Relaxed point defects in Zn3Al2Te6 (C2)

Each is one defect in a periodic cell, named by the atoms that it adds and removes. Nearby atoms may have rearranged, and its site needn't be the most stable one. Unless it was free, the lattice is the bulk crystal's, which may come from another functional.

One Te vacancy (Al10Te29Zn15, charge +2), relaxed in r2SCAN:
54
Lattice="-6.8113 9.0558 0.0433 4.0358 9.0558 8.0288 9.5868 3.0186 -8.1153" pbc="T T T"
Al 6.821 6.107 -6.78
Te 2.085 10.706 -6.194
Zn 4.039 9.103 -5.529
Te 6.095 10.633 -4.76
Te 6.151 4.518 -4.734
Zn 8.343 9.375 -4.572
Zn 1.36 11.855 -3.972
Te 3.329 7.639 -3.408
Te 3.438 13.598 -3.369
Zn 4.901 5.723 -2.805
Zn -1.314 9.077 -2.572
Zn 5.542 12.09 -2.598
Te 0.666 4.622 -1.852
Te 7.474 13.68 -1.891
Te 0.633 10.651 -1.809
Al 2.661 3.033 -1.341
Al 2.677 9.13 -1.282
Al 9.503 12.155 -1.336
Al 3.338 14.769 -1.07
Te 11.652 13.52 -0.662
Te 4.84 4.399 -0.62
Te -1.959 7.468 -0.572
Te 4.867 10.451 -0.639
Te 4.945 16.667 -0.62
Te 8.73 10.43 0.516
Te 8.743 16.54 0.549
Te 1.932 7.454 0.611
Te 1.969 13.461 0.645
Te -4.903 10.479 0.657
Al 4.093 6.114 1.284
Al -2.722 9.169 1.298
Al 4.138 12.051 1.351
Al 4.074 18.211 1.372
Te 6.175 7.611 1.725
Te 6.137 13.653 1.817
Te -0.664 4.545 1.874
Te -0.665 10.667 1.876
Zn 8.087 12.051 2.528
Zn 1.368 3.069 2.607
Zn 1.324 9.122 2.578
Zn 1.275 15.131 2.646
Te 3.404 10.539 3.381
Te -3.391 13.593 3.369
Te 3.357 16.612 3.357
Zn 5.46 8.854 3.931
Zn 5.361 14.913 3.978
Zn -1.365 11.907 4.06
Te 7.457 10.554 4.639
Te 0.7 7.605 4.713
Te 0.661 13.583 4.709
Zn 2.746 12.105 5.448
Zn -4.001 15.153 5.384
Te -2.086 16.716 6.183
Al -0.065 15.164 6.73

One Te vacancy (Al10Te29Zn15, charge -2), loosely relaxed in r2SCAN:
54
Lattice="-6.8113 9.0558 0.0433 4.0358 9.0558 8.0288 9.5868 3.0186 -8.1153" pbc="T T T"
Al 6.887 6.081 -6.699
Te 2.09 10.729 -6.238
Te 8.766 7.548 -5.687
Zn 10.86 6.011 -5.476
Zn 4.08 9.204 -5.487
Te 6.264 10.465 -4.758
Te 6.066 4.498 -4.737
Zn 1.38 11.981 -4.05
Te 3.284 7.626 -3.458
Te 10.201 10.537 -3.412
Te 3.527 13.494 -3.363
Zn 7.877 7.288 -3.045
Zn 5.594 12.002 -2.762
Zn 5.634 6.558 -2.729
Zn -1.296 9.09 -2.607
Te 0.659 4.619 -1.853
Te 0.634 10.694 -1.875
Te 7.502 13.63 -1.933
Al 2.794 15.411 -1.51
Al 2.766 3.144 -1.362
Al 2.658 9.133 -1.362
Al 9.592 12.135 -1.441
Te 4.849 4.644 -0.795
Te 4.833 10.475 -0.683
Te -1.935 7.477 -0.593
Te 5.048 16.564 -0.624
Te 8.77 10.41 0.43
Te 2.016 13.657 0.461
Te 1.929 7.506 0.612
Te -4.804 10.55 0.62
Te 8.809 16.56 0.567
Al 4.074 6.098 1.25
Al 4.062 12.177 1.208
Al 4.147 18.187 1.235
Al -2.74 9.088 1.394
Te 6.137 7.637 1.737
Te 6.141 13.628 1.824
Te -0.681 10.651 1.852
Zn 8.128 12.022 2.463
Zn 1.29 15.137 2.521
Zn 1.254 9.071 2.68
Te 3.369 10.603 3.283
Te 3.35 16.647 3.292
Te -3.442 13.623 3.369
Zn 5.428 8.92 3.921
Zn -1.419 11.927 4.017
Zn 5.369 14.939 3.974
Te 7.465 10.579 4.619
Te 0.651 13.616 4.644
Zn 2.738 6.155 5.436
Zn 2.736 12.127 5.384
Te -2.046 16.722 6.161
Al -0.035 15.159 6.725
Te 2.093 10.568 7.417

One Te vacancy (Al10Te29Zn15, charge +1, atomic moments summing to 0.3 μB), relaxed in r2SCAN:
54
Lattice="-6.8113 9.0558 0.0433 4.0358 9.0558 8.0288 9.5868 3.0186 -8.1153" pbc="T T T"
Al 6.829 6.104 -6.778
Te 2.105 10.686 -6.196
Zn 4.064 9.105 -5.516
Te 6.171 4.512 -4.731
Te 6.12 10.62 -4.724
Zn 8.354 9.311 -4.515
Zn 1.441 11.897 -3.976
Te 3.353 7.627 -3.394
Te 3.428 13.607 -3.328
Zn 4.974 5.748 -2.784
Zn -1.278 9.075 -2.6
Zn 5.5 12.135 -2.584
Zn 5.581 18.105 -2.614
Te 7.486 13.668 -1.886
Te 0.679 4.598 -1.847
Te 0.659 10.652 -1.83
Al 2.686 3.02 -1.334
Al 2.698 9.137 -1.275
Al 9.507 12.136 -1.339
Al 2.683 15.247 -1.302
Te 11.656 13.511 -0.659
Te 4.857 4.397 -0.612
Te -1.937 7.464 -0.59
Te 4.874 10.471 -0.631
Te 4.908 16.531 -0.609
Te 8.75 10.418 0.523
Te 1.951 7.453 0.617
Te 1.976 13.514 0.599
Te 8.751 16.543 0.55
Te -4.873 10.462 0.661
Al 4.102 6.1 1.31
Al -2.701 9.134 1.313
Al 4.109 12.135 1.3
Al 4.124 18.17 1.308
Te 6.177 7.607 1.739
Te 6.164 13.656 1.826
Te -0.645 4.525 1.88
Te -0.654 10.644 1.884
Zn 8.096 12.048 2.531
Zn 1.335 9.106 2.602
Zn 1.294 15.094 2.602
Zn -5.459 12.051 2.697
Te 3.412 10.567 3.349
Te 3.374 16.603 3.339
Te -3.407 13.584 3.39
Zn 5.445 8.861 3.931
Zn 5.371 14.903 3.98
Zn -1.372 11.907 4.059
Te 7.47 10.543 4.64
Te 0.722 7.574 4.729
Te 0.666 13.583 4.703
Zn 2.745 12.091 5.44
Te -2.077 16.701 6.182
Al -0.049 15.161 6.727

One Te vacancy (Al10Te29Zn15, charge -1, atomic moments summing to 0.5 μB), relaxed in r2SCAN:
54
Lattice="-6.8113 9.0558 0.0433 4.0358 9.0558 8.0288 9.5868 3.0186 -8.1153" pbc="T T T"
Al 6.866 6.102 -6.757
Te 2.098 10.689 -6.256
Te 8.747 7.59 -5.743
Zn 4.113 9.204 -5.49
Te 6.107 4.493 -4.765
Te 6.251 10.513 -4.738
Zn 1.404 11.936 -4.066
Te 3.407 7.619 -3.421
Te 10.179 10.553 -3.425
Te 3.498 13.525 -3.38
Zn 7.859 7.192 -3.209
Zn 5.593 6.259 -2.698
Zn 5.601 12.055 -2.738
Zn -1.286 9.084 -2.603
Te 0.668 10.672 -1.887
Te 7.506 13.674 -1.921
Te 0.677 4.637 -1.841
Al 9.585 12.154 -1.45
Al 2.694 15.288 -1.473
Al 2.755 3.13 -1.362
Al 2.705 9.137 -1.341
Te 4.888 4.569 -0.723
Te 4.856 10.515 -0.676
Te 4.894 16.572 -0.689
Te -1.944 7.488 -0.584
Te 8.763 10.465 0.457
Te 1.968 13.615 0.507
Te 8.776 16.57 0.549
Te 1.952 7.514 0.616
Te -4.817 10.557 0.625
Al 4.081 12.19 1.23
Al 4.113 18.189 1.245
Al 4.094 6.122 1.271
Al -2.732 9.111 1.394
Te 6.16 7.654 1.739
Te -0.671 10.666 1.843
Te 6.144 13.682 1.815
Zn 8.079 12.048 2.491
Zn 1.276 3.038 2.619
Zn 1.294 15.146 2.565
Zn 1.256 9.085 2.679
Te 3.376 10.619 3.289
Te 3.388 16.637 3.309
Te -3.437 13.632 3.367
Zn 5.424 8.928 3.922
Zn -1.408 11.929 4.012
Zn 5.424 14.953 3.998
Te 7.47 10.579 4.629
Te 0.654 13.617 4.659
Zn 2.72 6.182 5.398
Zn 2.754 12.143 5.39
Te -2.064 16.727 6.159
Al -0.044 15.176 6.719
Te 2.103 10.564 7.413

One Zn vacancy (Al10Te30Zn14, charge -2), relaxed in r2SCAN:
54
Lattice="-6.8113 9.0558 0.0433 4.0358 9.0558 8.0288 9.5868 3.0186 -8.1153" pbc="T T T"
Al 6.871 6.096 -6.781
Te 2.124 10.621 -6.191
Zn 4.186 9.129 -5.468
Zn 10.796 6.011 -5.42
Te 6.17 4.533 -4.729
Te 6.13 10.668 -4.644
Zn 8.096 8.961 -4.129
Zn 1.49 11.975 -4.008
Te 3.416 7.573 -3.382
Te 10.236 10.558 -3.413
Te 3.549 13.511 -3.321
Zn 5.5 6.097 -2.66
Zn 5.511 18.122 -2.673
Zn -1.288 9.085 -2.616
Te 7.437 13.537 -1.965
Te 0.692 4.596 -1.882
Te 7.48 7.637 -1.93
Te 0.675 10.625 -1.888
Al 9.503 12.204 -1.405
Al 2.695 15.111 -1.434
Al 2.717 3.054 -1.315
Al 2.751 9.141 -1.278
Te 4.848 4.47 -0.654
Te 4.811 10.571 -0.73
Te 11.702 13.509 -0.673
Te 4.827 16.526 -0.668
Te -1.973 7.467 -0.628
Te 8.792 10.514 0.548
Te 8.753 16.512 0.55
Te 1.941 7.45 0.615
Te 1.954 13.531 0.593
Te -4.833 10.492 0.672
Al 4.082 12.072 1.227
Al 4.081 6.08 1.316
Al 4.11 18.18 1.271
Al -2.718 9.041 1.39
Te 6.131 7.629 1.807
Te -0.671 10.623 1.843
Te 6.119 13.64 1.806
Te -0.682 4.606 1.867
Zn 8.108 12.116 2.544
Zn 1.276 9.067 2.623
Zn 1.286 15.121 2.595
Te 3.364 10.576 3.34
Te 3.382 16.613 3.319
Te -3.428 13.55 3.378
Zn 5.404 8.9 3.977
Zn 5.444 14.933 3.972
Zn -1.392 11.81 4.09
Te 7.461 10.572 4.641
Te 0.651 13.573 4.675
Zn 2.737 12.098 5.437
Te -2.097 16.661 6.189
Al -0.063 15.119 6.724

One Zn vacancy (Al10Te30Zn14, charge -1, atomic moments summing to 0.6 μB), relaxed in r2SCAN:
54
Lattice="-6.8113 9.0558 0.0433 4.0358 9.0558 8.0288 9.5868 3.0186 -8.1153" pbc="T T T"
Al 6.874 6.096 -6.767
Te 2.114 10.634 -6.175
Zn 10.796 5.999 -5.411
Zn 4.146 9.137 -5.435
Te 6.171 4.535 -4.721
Te 6.158 10.665 -4.644
Zn 8.114 8.943 -4.123
Zn 1.474 11.988 -3.985
Te 3.413 7.562 -3.376
Te 3.546 13.503 -3.31
Zn 5.517 18.127 -2.657
Zn 5.504 6.095 -2.65
Zn -1.293 9.08 -2.616
Te 7.409 13.432 -2.082
Te 0.691 4.601 -1.903
Te 7.481 7.641 -1.923
Te 0.661 10.62 -1.868
Al 9.542 12.145 -1.387
Al 2.693 15.113 -1.429
Al 2.718 3.061 -1.317
Al 2.733 9.128 -1.274
Te 4.806 10.538 -0.73
Te 11.684 13.517 -0.678
Te 4.832 16.52 -0.668
Te 4.85 4.466 -0.647
Te -1.966 7.468 -0.616
Te 1.928 7.438 0.618
Te 8.788 10.5 0.562
Te 1.95 13.523 0.584
Te 8.753 16.516 0.556
Te -4.842 10.499 0.669
Al 4.083 12.073 1.207
Al 4.085 6.089 1.309
Al 4.118 18.17 1.279
Al -2.723 9.071 1.377
Te 6.13 7.642 1.802
Te 6.139 13.627 1.773
Te -0.669 4.605 1.857
Te -0.672 10.634 1.873
Zn 1.295 9.076 2.614
Zn 8.116 12.109 2.562
Zn 1.283 15.128 2.569
Te 3.375 10.583 3.331
Te 3.381 16.601 3.32
Te -3.443 13.566 3.379
Zn 5.451 14.941 3.948
Zn 5.405 8.905 3.977
Zn -1.375 11.919 4.083
Te 7.458 10.567 4.648
Te 0.651 7.535 4.687
Te 0.661 13.598 4.687
Zn 2.741 12.097 5.427
Te -2.107 16.679 6.2
Al -0.071 15.146 6.737

One Al vacancy (Al9Te30Zn15, charge -3), relaxed in r2SCAN:
54
Lattice="-6.8113 9.0558 0.0433 4.0358 9.0558 8.0288 9.5868 3.0186 -8.1153" pbc="T T T"
Al 6.875 6.089 -6.75
Te 2.117 10.688 -6.184
Zn 4.053 9.106 -5.462
Zn 4.011 14.998 -5.36
Te 6.176 10.55 -4.76
Te 6.167 4.546 -4.711
Zn 8.143 8.761 -4.021
Zn 1.541 12.012 -4.006
Te 3.381 7.551 -3.393
Te 10.239 10.537 -3.434
Te 3.384 13.681 -3.233
Zn 5.598 6.227 -2.657
Zn 5.377 12.12 -2.728
Zn -1.254 9.081 -2.638
Zn 5.512 18.095 -2.497
Te 7.449 13.617 -1.956
Te 0.677 4.598 -1.899
Te 7.545 7.597 -1.882
Te 0.689 10.647 -1.886
Al 9.49 12.1 -1.417
Al 2.737 3.094 -1.344
Al 2.736 9.134 -1.336
Te 4.846 4.518 -0.69
Te 11.624 13.51 -0.698
Te -1.952 7.479 -0.614
Te 4.861 10.505 -0.632
Te 4.756 16.518 -0.644
Te 1.978 7.491 0.613
Te -4.831 10.519 0.631
Te 8.798 10.504 0.569
Te 1.95 13.481 0.606
Te 8.756 16.509 0.578
Al 4.187 18.152 1.196
Al 4.108 6.079 1.318
Al -2.721 9.104 1.345
Al 3.984 12.157 1.29
Te -0.651 4.573 1.848
Te 6.172 7.588 1.827
Te -0.671 10.644 1.848
Te 6.114 13.629 1.814
Zn 8.128 12.139 2.534
Zn 1.347 15.022 2.538
Zn 1.292 9.089 2.645
Te 3.369 16.631 3.296
Te 3.418 10.528 3.37
Te -3.465 13.597 3.397
Zn 5.387 14.953 3.941
Zn 5.457 8.86 3.99
Zn -1.421 11.923 4.023
Te 7.489 10.582 4.638
Te 0.645 13.585 4.714
Zn 2.731 12.083 5.42
Te -2.065 16.679 6.209
Al -0.06 15.124 6.763

One Al vacancy (Al9Te30Zn15, charge -2, atomic moments summing to 0.6 μB), relaxed in r2SCAN:
54
Lattice="-6.8113 9.0558 0.0433 4.0358 9.0558 8.0288 9.5868 3.0186 -8.1153" pbc="T T T"
Al 6.877 6.095 -6.748
Te 2.112 10.616 -6.233
Zn 4.072 9.09 -5.447
Zn 4.029 15.005 -5.392
Te 6.187 4.535 -4.711
Te 6.17 10.567 -4.734
Zn 1.529 11.943 -4.051
Zn 8.18 8.864 -4.03
Te 3.456 7.542 -3.363
Te 3.364 13.637 -3.305
Zn 5.389 12.148 -2.699
Zn 5.656 6.168 -2.639
Zn -1.258 9.063 -2.644
Zn 5.497 18.09 -2.527
Te 0.692 4.594 -1.88
Te 0.693 10.628 -1.906
Te 7.441 13.658 -1.944
Te 7.579 7.684 -1.829
Al 9.49 12.145 -1.403
Al 2.749 3.078 -1.346
Al 2.74 9.127 -1.329
Te 4.433 16.519 -0.769
Te 4.869 4.496 -0.674
Te 11.642 13.515 -0.679
Te -1.945 7.472 -0.614
Te 4.871 10.504 -0.641
Te 1.982 7.493 0.62
Te -4.823 10.502 0.625
Te 8.781 10.553 0.587
Te 1.938 13.436 0.606
Te 8.759 16.515 0.582
Al 4.121 18.142 1.206
Al 4.112 6.077 1.317
Al -2.701 9.102 1.343
Al 4.008 12.158 1.303
Te 6.184 7.571 1.837
Te -0.671 10.659 1.839
Te 6.107 13.679 1.801
Te -0.656 4.591 1.885
Zn 1.354 14.996 2.539
Zn 1.299 9.121 2.624
Zn 8.092 12.171 2.57
Te 3.384 16.602 3.299
Te 3.431 10.532 3.372
Te -3.463 13.591 3.392
Zn 5.448 8.844 3.997
Zn -1.411 11.926 4.02
Zn 5.421 14.948 3.974
Te 7.483 10.565 4.636
Te 0.663 7.574 4.681
Te 0.655 13.578 4.72
Zn 2.744 12.086 5.429
Te -2.083 16.646 6.216
Al -0.049 15.121 6.761

One interstitial Te atom (Al10Te31Zn15, charge -2), relaxed in r2SCAN:
56
Lattice="-6.8113 9.0558 0.0433 4.0358 9.0558 8.0288 9.5868 3.0186 -8.1153" pbc="T T T"
Al 6.885 6.178 -6.783
Te 2.071 10.62 -6.283
Zn 10.749 5.819 -5.675
Zn 4.159 9.181 -5.594
Te 6.138 4.568 -4.789
Te 6.192 10.659 -4.757
Zn 1.333 11.941 -4.14
Zn 8.214 8.973 -3.99
Te 3.505 7.564 -3.614
Te 3.364 13.536 -3.374
Te 10.045 10.653 -2.973
Zn 5.475 6.004 -2.653
Zn 5.56 12.171 -2.674
Zn -1.284 9.042 -2.534
Zn 5.407 18.233 -2.405
Te 0.67 10.689 -1.988
Te 0.637 4.572 -1.898
Te 7.444 7.566 -1.905
Te 7.459 13.742 -1.786
Al 2.801 9.244 -1.674
Al 2.628 3.011 -1.28
Al 2.666 15.088 -1.34
Al 9.371 12.186 -1.045
Te 4.863 4.36 -0.679
Te 4.896 10.521 -0.722
Te 11.603 13.549 -0.655
Te 4.821 16.442 -0.583
Te -1.986 7.594 -0.48
Te 2.093 7.506 0.005
Te -5.17 10.266 0.366
Te 8.797 16.577 0.489
Te 1.955 13.431 0.607
Te 8.711 10.43 0.774
Al 4.151 6.256 1.036
Al 4.092 12.03 1.305
Al 4.071 18.1 1.35
Al -2.732 9.527 1.505
Te 6.258 7.642 1.756
Te 6.119 13.594 1.847
Te -0.655 4.627 1.938
Te -0.14 10.12 1.957
Zn 1.686 8.402 2.608
Zn 1.301 15.051 2.594
Te -3.045 11.915 2.678
Zn 8.074 12.082 2.7
Te 2.597 5.976 3.071
Te 3.443 10.415 3.318
Te 3.372 16.558 3.394
Zn 5.495 8.819 3.967
Zn 5.437 14.924 3.999
Zn -0.957 11.401 4.107
Te 7.472 10.539 4.723
Te 0.685 13.533 4.67
Zn 2.768 12.019 5.354
Te -2.026 16.59 6.168
Al 0.062 15.162 6.699

One interstitial Te atom (Al10Te31Zn15, charge -1, atomic moments summing to 0.5 μB), loosely relaxed in r2SCAN:
56
Lattice="-6.8113 9.0558 0.0433 4.0358 9.0558 8.0288 9.5868 3.0186 -8.1153" pbc="T T T"
Al 6.867 6.15 -6.797
Te 2.081 10.627 -6.26
Zn 10.703 5.732 -5.653
Zn 4.132 9.163 -5.531
Te 6.132 4.561 -4.791
Te 6.201 10.641 -4.75
Zn 8.21 8.908 -4.061
Zn 1.317 11.925 -4.117
Te 3.47 7.565 -3.521
Te 3.363 13.504 -3.35
Te 10.109 10.614 -3.127
Zn 5.491 6.019 -2.663
Zn 5.564 12.145 -2.655
Zn -1.298 9.041 -2.56
Zn 5.462 18.219 -2.384
Te 0.631 10.692 -1.955
Te 0.662 4.573 -1.886
Te 7.462 7.585 -1.925
Te 7.473 13.71 -1.778
Al 2.744 9.243 -1.581
Al 2.673 3.021 -1.311
Al 2.677 15.1 -1.34
Al 9.441 12.18 -1.159
Te 4.872 4.4 -0.673
Te 4.88 10.499 -0.702
Te 11.643 13.54 -0.672
Te 4.843 16.436 -0.585
Te -1.956 7.539 -0.512
Te 2.045 7.529 0.188
Te -5.08 10.247 0.367
Te 8.772 16.567 0.525
Te 1.948 13.447 0.601
Te 8.751 10.436 0.673
Al 4.178 6.278 1.07
Al 4.081 12.042 1.296
Al 4.091 18.104 1.339
Al -2.721 9.388 1.418
Te 6.268 7.671 1.759
Te 6.111 13.595 1.84
Te -0.646 4.577 1.888
Te -0.264 10.269 1.935
Zn 1.565 8.529 2.635
Zn 8.09 12.079 2.62
Zn 1.31 15.072 2.586
Te -3.081 12.045 2.715
Te 2.68 5.747 3.116
Te 3.409 10.432 3.321
Te 3.384 16.561 3.381
Zn 5.487 8.849 3.959
Zn 5.437 14.913 3.996
Zn -1.003 11.538 4.151
Te 7.485 10.551 4.675
Te 0.692 13.57 4.686
Zn 2.77 12.043 5.366
Te -2.028 16.63 6.17
Al 0.024 15.157 6.733

One interstitial Zn atom (Al10Te30Zn16, charge +2), relaxed in r2SCAN:
56
Lattice="-6.8113 9.0558 0.0433 4.0358 9.0558 8.0288 9.5868 3.0186 -8.1153" pbc="T T T"
Al 6.876 6.113 -6.803
Te 2.104 10.637 -6.23
Zn 4.068 9.093 -5.479
Te 6.146 4.545 -4.761
Te 6.161 10.573 -4.743
Zn 8.204 8.9 -4.102
Zn 1.403 12.011 -4.142
Te 3.417 7.55 -3.393
Te 10.241 10.554 -3.407
Te 3.439 13.588 -3.394
Zn 5.564 6.134 -2.746
Zn 5.542 12.115 -2.669
Zn -1.399 9.021 -2.627
Zn 5.52 18.145 -2.616
Te 0.712 10.543 -2.024
Te 0.68 4.61 -1.854
Te 7.481 7.66 -1.909
Te 7.485 13.664 -1.886
Al 2.654 3 -1.37
Al 9.532 12.135 -1.373
Al 2.722 15.204 -1.423
Al 2.795 9.059 -1.3
Te 4.767 4.537 -0.706
Te 4.882 10.496 -0.663
Te 11.677 13.507 -0.684
Te -1.942 7.445 -0.603
Te 4.86 16.515 -0.636
Zn 0.006 12.041 0.002
Te 1.959 7.442 0.605
Te -4.871 10.486 0.648
Te 8.756 10.488 0.55
Te 2.05 13.59 0.649
Te 8.749 16.522 0.563
Al -2.776 9.061 1.292
Al 4.163 12.063 1.321
Al 4.084 18.174 1.285
Al 4.11 6.122 1.384
Te -0.669 4.624 1.847
Te 6.153 7.654 1.804
Te 6.138 13.674 1.803
Te -0.689 10.54 2.026
Zn 8.097 12.109 2.529
Zn 1.271 3.061 2.591
Zn 1.404 9.008 2.649
Zn 1.247 15.176 2.704
Te 3.39 16.599 3.337
Te 3.397 10.568 3.359
Te -3.441 13.585 3.397
Zn 5.42 8.868 4.004
Zn 5.421 14.899 3.991
Zn -1.408 12.011 4.136
Te 7.456 10.567 4.616
Te 0.666 13.59 4.72
Zn 2.749 12.097 5.455
Te -2.105 16.687 6.219
Al -0.085 15.145 6.758

One interstitial Al atom (Al11Te30Zn15, charge +3), loosely relaxed in r2SCAN:
56
Lattice="-6.8113 9.0558 0.0433 4.0358 9.0558 8.0288 9.5868 3.0186 -8.1153" pbc="T T T"
Al 6.818 6.014 -6.808
Te 2.137 10.649 -6.201
Te 8.943 7.503 -6.055
Zn 4.068 9.083 -5.457
Te 6.195 4.526 -4.717
Te 6.175 10.541 -4.689
Zn 1.428 11.912 -4.041
Zn 8.214 9.021 -3.921
Te 3.472 7.538 -3.366
Te 10.297 10.556 -3.355
Te 3.464 13.557 -3.337
Zn -1.19 9.162 -2.733
Zn 5.579 6.068 -2.646
Zn 5.552 12.086 -2.584
Zn 5.559 18.115 -2.562
Te 0.74 4.485 -1.997
Te 7.517 7.615 -1.866
Te 7.51 13.651 -1.866
Te 0.693 10.679 -1.84
Al 2.748 9.174 -1.428
Al 2.862 2.984 -1.251
Al 9.523 12.106 -1.318
Al 2.757 15.146 -1.306
Te 11.714 13.454 -0.651
Te 4.928 4.443 -0.64
Te -1.992 7.522 -0.65
Te 4.883 10.454 -0.605
Te 4.904 16.499 -0.603
Al 0.035 5.967 0.028
Te 8.774 10.469 0.601
Te 1.974 13.488 0.605
Te 8.771 16.499 0.591
Te 2.066 7.521 0.681
Te -4.816 10.419 0.675
Al 4.107 12.125 1.311
Al 4.132 18.179 1.283
Al 4.216 5.977 1.361
Al -2.657 9.12 1.485
Te 6.159 7.627 1.817
Te 6.163 13.639 1.839
Te -0.623 10.66 1.87
Zn 8.135 12.103 2.579
Zn 1.31 15.11 2.57
Zn -5.319 11.975 2.73
Zn 1.26 9.142 2.77
Te 3.39 16.604 3.319
Te 3.424 10.543 3.364
Te -3.377 13.573 3.449
Zn 5.475 15.067 3.884
Zn 5.446 8.835 4.016
Zn -1.358 11.862 4.082
Te 7.478 10.551 4.665
Te 0.68 13.57 4.67
Zn 2.622 11.991 5.431
Te -2.055 16.668 6.252
Al -0.11 15.023 6.718

One interstitial Al atom (Al11Te30Zn15, charge +2, atomic moments summing to 0.4 μB), loosely relaxed in r2SCAN:
56
Lattice="-6.8113 9.0558 0.0433 4.0358 9.0558 8.0288 9.5868 3.0186 -8.1153" pbc="T T T"
Al 6.772 5.964 -6.778
Te 2.144 10.645 -6.201
Te 8.871 7.399 -6.049
Zn 4.081 9.083 -5.456
Te 6.147 4.468 -4.692
Te 6.185 10.545 -4.696
Zn 8.202 8.97 -3.956
Zn 1.426 11.911 -4.041
Te 3.494 7.547 -3.364
Te 10.263 10.544 -3.39
Te 3.475 13.552 -3.341
Zn -1.209 9.157 -2.712
Zn 5.578 6.054 -2.639
Zn 5.569 12.104 -2.587
Zn 5.523 18.109 -2.589
Te 0.724 4.499 -1.96
Te 7.519 7.603 -1.865
Te 0.716 10.658 -1.852
Te 7.528 13.666 -1.879
Al 2.813 9.201 -1.411
Al 9.524 12.097 -1.336
Al 2.754 15.132 -1.311
Al 2.838 3.006 -1.247
Te -2.087 7.529 -0.695
Te 11.7 13.448 -0.655
Te 4.933 4.437 -0.632
Te 4.934 10.494 -0.601
Te 4.894 16.497 -0.616
Al 0.03 6.04 0.126
Te 8.778 10.467 0.594
Te 1.979 13.489 0.612
Te 8.768 16.509 0.581
Te 2.217 7.587 0.659
Te -4.823 10.429 0.677
Al 4.116 12.133 1.319
Al 4.135 18.176 1.283
Al 4.267 6.014 1.363
Al -2.67 9.105 1.449
Te 6.221 7.638 1.834
Te 6.158 13.662 1.845
Te -0.624 10.63 1.863
Zn 8.089 12.079 2.593
Zn 1.348 15.115 2.593
Zn 1.292 9.122 2.732
Zn -5.344 11.996 2.719
Te 3.422 16.612 3.333
Te 3.423 10.551 3.367
Te -3.371 13.575 3.425
Zn 5.485 15.057 3.937
Zn 5.438 8.838 4.015
Zn -1.349 11.871 4.062
Te 7.46 10.544 4.68
Te 0.68 13.573 4.672
Zn 2.633 12.009 5.448
Te -2.116 16.668 6.228
Al -0.155 15.048 6.696

Zn in place of one Te atom (Al10Te29Zn16, charge +2), relaxed in r2SCAN:
55
Lattice="-6.8113 9.0558 0.0433 4.0358 9.0558 8.0288 9.5868 3.0186 -8.1153" pbc="T T T"
Al 6.802 6.105 -6.831
Te 2.137 10.723 -6.207
Zn 4.086 9.123 -5.545
Te 6.151 4.494 -4.792
Te 6.073 10.695 -4.731
Zn 8.277 9.341 -4.561
Zn 1.432 11.929 -3.994
Te 3.357 7.616 -3.451
Te 3.312 13.758 -3.289
Zn 4.952 5.72 -2.845
Zn -1.25 9.053 -2.608
Zn 5.408 12.241 -2.597
Te 0.668 4.593 -1.89
Te 0.676 10.649 -1.861
Te 7.468 13.69 -1.921
Al 9.491 12.149 -1.454
Al 2.665 3.022 -1.349
Al 2.702 9.112 -1.336
Al 2.631 15.341 -1.167
Te 4.866 4.376 -0.664
Te 4.895 10.45 -0.709
Te 11.633 13.485 -0.695
Te -1.946 7.478 -0.598
Te 4.951 16.517 -0.628
Zn 7.749 7.996 -0.458
Te 8.823 10.422 0.506
Te 8.731 16.558 0.518
Te 1.947 7.451 0.569
Te 1.99 13.45 0.591
Te -4.904 10.488 0.655
Al 4.065 6.056 1.225
Al -2.726 9.164 1.286
Al 4.142 12.089 1.267
Al 4.22 18.152 1.302
Te -0.696 4.556 1.838
Te 6.192 7.523 1.781
Te -0.659 10.65 1.845
Te 6.167 13.641 1.781
Zn 1.306 3.051 2.634
Zn 1.315 9.095 2.554
Zn 8.049 12.043 2.562
Zn 1.368 15 2.623
Te 3.397 10.555 3.308
Te -3.408 13.592 3.345
Te 3.389 16.6 3.308
Zn 5.439 8.954 3.948
Zn 5.377 14.889 3.944
Zn -1.376 11.908 4.015
Te 7.487 10.528 4.64
Te 0.696 7.544 4.674
Te 0.662 13.56 4.708
Zn 2.745 12.07 5.422
Zn -4.016 15.076 5.463
Te -2.083 16.694 6.128
Al -0.048 15.172 6.708

Zn in place of one Te atom (Al10Te29Zn16, charge -2), loosely relaxed in r2SCAN:
55
Lattice="-6.8113 9.0558 0.0433 4.0358 9.0558 8.0288 9.5868 3.0186 -8.1153" pbc="T T T"
Al 6.869 6.165 -6.741
Te 2.159 10.704 -6.167
Zn 4.115 9.117 -5.402
Te 6.167 4.56 -4.719
Te 6.206 10.53 -4.652
Zn 8.168 8.866 -3.962
Zn 1.415 11.955 -3.972
Te 3.426 7.539 -3.369
Te 3.407 13.632 -3.297
Zn 5.484 12.108 -2.653
Zn 5.513 6.045 -2.568
Zn -1.339 9.051 -2.597
Te 0.669 4.655 -1.967
Te 0.646 10.62 -1.858
Te 7.492 13.669 -1.946
Te 7.494 7.59 -1.798
Al 9.578 12.197 -1.418
Al 2.52 2.881 -1.289
Al 2.693 9.099 -1.326
Al 2.724 15.117 -1.241
Te 4.738 4.409 -0.675
Te -1.854 7.356 -0.642
Te 4.832 10.492 -0.63
Te 4.875 16.57 -0.644
Te 8.83 10.548 0.504
Te 1.963 7.47 0.618
Te 8.746 16.565 0.576
Zn -4.653 10.563 0.71
Te 1.941 13.474 0.682
Al -2.88 9.046 1.239
Al 4.072 6.011 1.298
Al 4.096 12.107 1.336
Al 4.149 18.23 1.277
Te 6.103 7.579 1.827
Te -0.72 10.563 1.833
Te 6.154 13.649 1.777
Te -0.72 4.666 1.958
Zn 1.109 2.769 2.344
Zn 8.141 12.106 2.532
Zn 1.265 9.099 2.602
Zn 1.279 15.124 2.643
Te 3.38 16.655 3.283
Te 3.391 10.547 3.37
Te -3.551 13.539 3.357
Zn -1.484 11.89 3.931
Zn 5.403 14.951 3.925
Zn 5.475 8.899 3.992
Te 7.493 10.565 4.551
Te 0.689 7.555 4.708
Te 0.581 13.558 4.679
Zn 2.736 12.171 5.401
Zn -3.978 15.147 5.44
Te -2.027 16.744 6.258
Al -0.007 15.15 6.738
Te 2.115 10.576 7.444
